Relaxed structures from a DFT study of N on O's site next to Sn on Si's site in SiO2 (P3221)

They can include metastable forms, forms that only their symmetry keeps from distorting, and reference structures, such as a clean host or a free molecule. Many lattices were held, and may come from another functional. Learned potentials proposed many of the starting structures, and made any amorphous part.

A supercell with the defect (1 N, 95 O, 47 Si and 1 Sn atoms, charge -1), relaxed in r2SCAN:
144
Lattice="-12.2981 4.2602 0 -2.4596 -12.7805 0 7.3788 4.2602 10.8321" pbc="T T T"
Si -8.44 -6.281 0.048
Sn -13.229 -6.119 0.049
O -6.91 -6.045 0.541
O -2.146 -6.015 0.534
N -11.419 -5.733 0.494
O -4.592 -10.29 0.636
O -4.626 -1.769 0.63
O -11.997 2.502 0.628
O -7.084 2.525 0.6
O -9.544 -1.779 0.652
O -7.077 -2.503 1.148
O -9.53 1.749 1.125
O -4.618 1.792 1.138
O -4.524 -6.762 1.193
O -12.007 -2.52 1.151
O -2.166 -2.484 1.155
O -2.17 -11.158 1.356
O -9.211 -6.796 1.375
Si -1.188 -6.535 1.733
Si -3.64 -10.812 1.846
Si -10.779 -6.493 1.8
Si -6.01 -6.537 1.787
Si -8.532 -2.273 1.808
Si -3.632 -2.28 1.8
Si -10.981 2.007 1.781
Si -6.082 2.032 1.768
O -11.465 -7.889 2.352
O -6.543 -7.915 2.437
O -1.724 -7.913 2.385
O -4.134 -3.672 2.444
O -11.506 0.619 2.42
O -6.6 0.644 2.41
O -9.031 -3.655 2.464
O -1.824 0.622 2.464
O -1.124 -5.395 2.889
O 1.407 -1.126 2.93
O -6.01 3.147 2.937
O -3.623 -9.66 2.997
O -6.005 -5.416 2.959
O -3.612 -1.19 2.994
O -8.449 -1.139 2.96
O -10.741 -5.564 3.161
Si -9.948 4.31 3.521
Si -7.517 -8.504 3.587
Si -2.639 -8.523 3.574
Si -5.08 -4.27 3.615
Si -0.171 -4.275 3.552
Si -7.513 0.017 3.587
Si -2.7 -0.026 3.639
Si -9.911 -4.296 3.664
O -8.431 -7.351 4.244
O -3.534 -7.342 4.208
O -1.084 -3.116 4.204
O -8.448 1.158 4.237
O 1.405 1.171 4.199
O -10.903 -3.166 4.258
O -6.01 -3.114 4.25
O -3.646 1.09 4.311
O -1.685 -9.124 4.737
O 0.747 -4.92 4.716
O -6.551 -0.595 4.732
O -9.039 3.685 4.71
O -4.165 -4.884 4.802
O -8.911 -4.796 4.842
O -1.724 -0.636 4.776
O -4.143 3.626 4.758
Si -3.605 -6.27 5.41
Si 1.304 -6.277 5.385
Si -8.485 -6.243 5.418
Si -6.063 -1.979 5.407
Si -1.158 -2.015 5.388
Si -3.656 2.248 5.438
Si -8.533 2.311 5.37
Si 1.3 2.268 5.375
O -2.146 -6.015 6.049
O -9.541 -1.735 6.019
O 0.298 -1.748 6.026
O -7.077 2.588 6.011
O -7.018 -6.086 6.058
O -4.601 -1.774 6.057
O -2.19 2.455 6.075
O 2.741 2.51 6.06
O -2.138 -2.566 6.545
O 2.759 -2.453 6.534
O 0.282 1.746 6.522
O -4.574 -6.863 6.561
O 0.314 -6.767 6.565
O -7.089 -2.431 6.566
O -4.658 1.788 6.618
O -7.07 6.047 6.554
Si -6.032 -6.628 7.212
Si -1.14 -6.519 7.212
Si -3.59 -2.317 7.205
Si -8.552 -2.217 7.208
Si 1.307 -2.224 7.198
Si -6.138 2.03 7.203
Si -1.158 1.961 7.222
Si 3.769 2.014 7.201
O -4.108 -3.726 7.794
O -9.06 -3.613 7.838
O -6.747 0.65 7.76
O -4.142 4.776 7.833
O -1.662 -7.904 7.852
O 0.778 -3.601 7.85
O -1.646 0.582 7.89
O 3.271 0.631 7.868
O -5.951 -5.535 8.382
O -1.058 -5.402 8.374
O 3.727 -5.35 8.365
O -3.482 -1.202 8.366
O 1.373 -1.093 8.35
O -6.079 3.109 8.406
O -1.065 3.105 8.368
O 3.834 3.138 8.36
Si 2.316 -8.504 9.004
Si -5.104 -4.284 8.956
Si -0.135 -4.246 9.022
Si 4.608 -4.138 8.976
Si 2.291 0.05 9.019
Si -5.086 4.22 9.025
Si -0.158 4.273 9.01
Si -2.566 -0.073 9.072
O -6.128 -3.148 9.412
O 3.65 -2.933 9.505
O 1.346 1.222 9.602
O -1.096 5.438 9.617
O 1.374 -7.375 9.662
O -1.088 -3.147 9.707
O -3.504 1.105 9.656
O -5.988 5.396 9.662
O 0.834 -4.864 10.159
O -4.182 -4.845 10.175
O -1.55 -0.638 10.196
O -6.821 -0.298 10.237
O -4.145 3.592 10.175
O 5.705 3.638 10.16
O 0.759 3.688 10.211
O 3.174 -0.517 10.256
Si 1.333 -6.247 10.82
Si 3.735 -1.941 10.786
Si -3.612 2.21 10.822
Si 1.289 2.289 10.816
Si 6.224 2.265 10.818
Si -1.17 6.555 10.792
